Relaxed structures from a DFT study of interstitial H at the single Shockley stacking fault (3,1) on (0001) in SiC (P63mc); 4H polytype

They can include metastable forms, forms that only their symmetry keeps from distorting, and reference structures, such as a clean host or a free molecule. Many lattices were held, and may come from another functional. Learned potentials proposed many of the starting structures, and made any amorphous part.

A periodic cell with the fault and a point defect at one site (144 C, 1 H and 144 Si atoms, charge +1), relaxed in r2SCAN:
289
Lattice="9.2277 -5.3276 0 0 10.6552 0 -1.538 -0.8879 30.2142" pbc="T T T"
Si 4.623 -2.669 0.008
Si 7.689 -2.656 0.008
Si 6.161 0.002 0.007
Si 4.618 2.667 0.014
Si 7.69 2.668 0.004
Si -0.001 5.34 0.008
Si 3.082 5.336 0.007
Si 6.155 5.327 0.004
Si 1.543 7.989 0.008
Si 3.13 -0.044 0.072
Si 1.527 2.733 0.069
C 4.621 -2.66 1.898
C 7.697 -2.657 1.896
C 0.022 0.013 1.869
C 3.092 -0.002 1.928
C 6.16 0.006 1.897
C 1.543 2.681 1.927
C 4.619 2.668 1.902
C 7.698 2.672 1.893
C 0.006 5.334 1.898
C 3.084 5.333 1.897
C 6.162 5.333 1.893
C 1.547 7.995 1.896
Si 7.699 -4.431 2.519
Si 3.085 -1.783 2.542
Si 6.158 -1.77 2.528
Si 1.549 0.895 2.536
Si 4.631 0.895 2.541
Si 7.697 0.896 2.527
Si -0.003 3.564 2.542
Si 3.09 3.564 2.54
Si 6.161 3.558 2.527
Si 1.545 6.219 2.528
Si 4.624 6.22 2.527
Si 0.011 8.885 2.519
C 7.699 -4.436 4.401
C 3.082 -1.775 4.416
C 6.158 -1.771 4.409
C 1.544 0.892 4.411
C 4.622 0.893 4.416
C 7.695 0.894 4.408
C 0.003 3.559 4.416
C 3.083 3.558 4.416
C 6.159 3.557 4.408
C 1.544 6.22 4.409
C 4.621 6.219 4.408
C 0.007 8.888 4.401
Si 6.159 -3.548 5.042
Si 1.543 -0.885 5.046
Si 4.62 -0.885 5.048
Si 7.693 -0.881 5.048
Si 0.005 1.781 5.046
Si 3.083 1.781 5.048
Si 6.159 1.782 5.048
Si 1.543 4.446 5.048
Si 4.622 4.445 5.048
Si 7.696 4.445 5.042
Si 0.006 7.109 5.042
Si 3.083 7.104 5.048
C 6.157 -3.549 6.93
C 1.541 -0.885 6.932
C 4.618 -0.885 6.934
C 7.692 -0.883 6.934
C 0.003 1.779 6.932
C 3.079 1.779 6.934
C 6.156 1.78 6.934
C 1.541 4.443 6.934
C 4.619 4.443 6.934
C 7.694 4.443 6.93
C 0.004 7.108 6.93
C 3.08 7.105 6.934
Si 7.693 -4.437 7.56
Si 3.079 -1.773 7.561
Si 6.155 -1.773 7.561
Si 1.541 0.891 7.561
Si 4.618 0.891 7.561
Si 7.694 0.892 7.561
Si 0.003 3.555 7.561
Si 3.08 3.555 7.561
Si 6.156 3.555 7.561
Si 1.541 6.219 7.561
Si 4.618 6.218 7.561
Si 0.003 8.883 7.56
C 7.692 -4.438 9.442
C 3.078 -1.774 9.443
C 6.154 -1.774 9.443
C 1.54 0.89 9.443
C 4.616 0.89 9.443
C 7.692 0.89 9.443
C 0.002 3.554 9.443
C 3.078 3.554 9.443
C 6.154 3.554 9.443
C 1.54 6.218 9.443
C 4.616 6.218 9.443
C 0.002 8.882 9.442
Si 4.616 -2.662 10.075
Si 7.692 -2.662 10.075
Si 0.002 0.002 10.075
Si 3.078 0.002 10.075
Si 6.154 0.002 10.075
Si 1.54 2.666 10.075
Si 4.616 2.666 10.075
Si 7.692 2.666 10.075
Si 0.002 5.33 10.075
Si 3.078 5.33 10.075
Si 6.154 5.33 10.075
Si 1.54 7.994 10.075
C 4.614 -2.663 11.966
C 7.69 -2.663 11.966
C 0 0.001 11.966
C 3.076 0.001 11.966
C 6.152 0.001 11.966
C 1.538 2.665 11.966
C 4.614 2.665 11.966
C 7.69 2.665 11.966
C 0 5.328 11.966
C 3.076 5.329 11.966
C 6.152 5.329 11.966
C 1.538 7.992 11.966
Si 7.69 -4.439 12.59
Si 3.076 -1.775 12.589
Si 6.152 -1.775 12.589
Si 1.538 0.889 12.59
Si 4.614 0.889 12.59
Si 7.69 0.889 12.59
Si 0 3.552 12.589
Si 3.076 3.552 12.589
Si 6.152 3.552 12.59
Si 1.538 6.216 12.59
Si 4.614 6.216 12.59
Si 0 8.88 12.59
C 7.688 -4.44 14.477
C 3.074 -1.776 14.477
C 6.15 -1.776 14.477
C 1.536 0.888 14.477
C 4.612 0.888 14.477
C 7.688 0.888 14.477
C -0.002 3.551 14.477
C 3.074 3.551 14.477
C 6.15 3.552 14.477
C 1.536 6.215 14.477
C 4.612 6.215 14.477
C -0.002 8.879 14.477
Si 6.15 -3.552 15.1
Si 1.536 -0.888 15.1
Si 4.612 -0.888 15.1
Si 7.688 -0.888 15.1
Si -0.002 1.775 15.1
Si 3.074 1.775 15.1
Si 6.15 1.775 15.1
Si 1.536 4.439 15.1
Si 4.612 4.439 15.1
Si 7.688 4.439 15.1
Si -0.002 7.103 15.1
Si 3.074 7.103 15.1
C 6.148 -3.554 16.989
C 1.534 -0.89 16.989
C 4.61 -0.89 16.989
C 7.686 -0.89 16.989
C -0.004 1.774 16.989
C 3.072 1.774 16.989
C 6.148 1.774 16.989
C 1.534 4.438 16.989
C 4.61 4.438 16.989
C 7.686 4.438 16.989
C -0.004 7.102 16.989
C 3.072 7.102 16.989
Si 4.609 -2.666 17.614
Si 7.685 -2.666 17.615
Si -0.004 -0.002 17.615
Si 3.072 -0.002 17.615
Si 6.147 -0.002 17.614
Si 1.533 2.662 17.615
Si 4.609 2.662 17.614
Si 7.685 2.662 17.615
Si -0.005 5.326 17.614
Si 3.071 5.326 17.614
Si 6.147 5.326 17.615
Si 1.534 7.989 17.615
C 4.607 -2.667 19.51
C 7.683 -2.667 19.511
C -0.007 -0.003 19.511
C 3.069 -0.003 19.511
C 6.145 -0.003 19.51
C 1.531 2.661 19.511
C 4.607 2.661 19.51
C 7.683 2.661 19.511
C -0.007 5.325 19.51
C 3.069 5.325 19.51
C 6.145 5.325 19.511
C 1.532 7.988 19.511
Si 6.145 -3.555 20.133
Si 1.531 -0.891 20.133
Si 4.607 -0.891 20.133
Si 7.683 -0.89 20.133
Si -0.007 1.773 20.133
Si 3.069 1.773 20.133
Si 6.144 1.772 20.133
Si 1.531 4.437 20.133
Si 4.606 4.436 20.133
Si 7.683 4.436 20.132
Si -0.007 7.1 20.133
Si 3.07 7.1 20.133
C 6.143 -3.555 22.031
C 1.53 -0.892 22.032
C 4.606 -0.892 22.031
C 7.681 -0.89 22.031
C -0.009 1.773 22.032
C 3.067 1.772 22.032
C 6.142 1.771 22.031
C 1.529 4.437 22.031
C 4.604 4.435 22.031
C 7.68 4.436 22.031
C -0.008 7.1 22.031
C 3.069 7.099 22.031
Si 4.606 -2.667 22.649
Si 7.681 -2.665 22.644
Si -0.009 -0.004 22.643
Si 3.069 -0.004 22.646
Si 6.143 -0.004 22.649
Si 1.53 2.662 22.646
Si 4.605 2.66 22.649
Si 7.679 2.658 22.644
Si -0.008 5.324 22.649
Si 3.067 5.324 22.649
Si 6.14 5.323 22.644
Si 1.532 7.986 22.644
C 4.606 -2.667 24.544
C 7.68 -2.662 24.539
C -0.011 -0.005 24.547
C 3.07 -0.005 24.542
C 6.142 -0.004 24.544
C 1.53 2.663 24.542
C 4.605 2.66 24.544
C 7.677 2.656 24.538
C -0.008 5.324 24.544
C 3.067 5.323 24.544
C 6.138 5.323 24.538
C 1.533 7.984 24.539
Si 7.666 -4.434 25.14
Si 1.538 0.889 25.146
Si -0.009 8.858 25.141
Si 3.069 -1.781 25.168
Si 6.142 -1.778 25.17
Si 4.607 0.885 25.17
Si 7.68 0.881 25.168
Si 3.069 3.549 25.17
Si 6.141 3.547 25.166
Si -0.009 3.55 25.168
Si 1.53 6.21 25.17
Si 4.601 6.213 25.168
C 7.657 -4.431 27.053
C 3.071 -1.781 27.068
C 6.146 -1.78 27.071
C 1.524 0.881 27.06
C 4.603 0.884 27.071
C 7.681 0.882 27.067
C 3.067 3.546 27.071
C 6.143 3.548 27.066
C -0.008 3.552 27.068
C 1.531 6.215 27.072
C 4.603 6.213 27.067
C -0.011 8.85 27.053
Si -0.056 -0.03 27.471
Si 4.611 -2.668 27.695
Si 7.686 -2.653 27.696
Si 3.078 -0.013 27.692
Si 6.145 -0.003 27.693
Si 7.671 2.649 27.686
Si 1.527 2.674 27.692
Si 4.604 2.66 27.694
Si -0.006 5.329 27.695
Si 3.068 5.325 27.693
Si 6.128 5.32 27.686
Si 1.544 7.985 27.697
H 0.776 0.431 28.904
C 4.616 -2.662 29.584
C 7.688 -2.658 29.587
C 0.049 0.03 29.647
C 3.072 -0.002 29.589
C 6.154 0.006 29.582
C 1.533 2.664 29.588
C 4.614 2.665 29.582
C 7.699 2.669 29.573
C 0.002 5.33 29.584
C 3.082 5.328 29.582
C 6.161 5.334 29.573
C 1.541 7.989 29.588
Si 7.673 4.43 30.196
